Relaxed surfaces of NdBiOS2 (P4/nmm)

Miller indices refer to the conventional cell with roughly a = 4.0 Å, c = 13.8 Å. A slab's termination, or an adsorbate's site, needn't be the most stable one. Unless it was free, the lattice is the bulk crystal's, which may come from another functional.

A (001) slab (2 Bi, 2 Nd, 2 O and 4 S atoms), relaxed in r2SCAN+rVV10:
10
Lattice="3.9867 0 0 0 3.9867 0 0 0 26.426" pbc="T T F"
S 0.997 0.997 7.832
Bi 2.99 2.99 8.113
S 2.99 2.99 10.588
Nd 0.997 0.997 11.998
O 2.99 0.997 13.213
O 0.997 2.99 13.213
Nd 2.99 2.99 14.428
S 0.997 0.997 15.838
Bi 0.997 0.997 18.313
S 2.99 2.99 18.594
